Relaxed structures from a DFT study of the gas-phase ligand exchange CuI + SiH3N(CH3)2 → Cu(N(CH3)2) + SiH3I

They can include metastable forms and fragments. Learned potentials proposed many of the starting structures.

The reactants' complex (2 C, 1 Cu, 9 H, 1 I, 1 N and 1 Si atoms, singlet), relaxed in ωB97X-D3(BJ):
15
pbc="F F F"
Cu -1.346 -1.31 0.629
I -2.921 -2.99 1.213
C -0.7 1.374 -0.087
H -1.16 1.712 0.853
H 0.023 2.14 -0.423
H -1.491 1.274 -0.844
N -0.032 0.072 0.117
C 1.035 0.181 1.134
H 0.605 0.499 2.096
H 1.517 -0.796 1.277
H 1.799 0.918 0.827
Si 0.549 -0.64 -1.404
H 1.58 0.267 -1.982
H -0.606 -0.747 -2.32
H 1.148 -1.954 -1.085
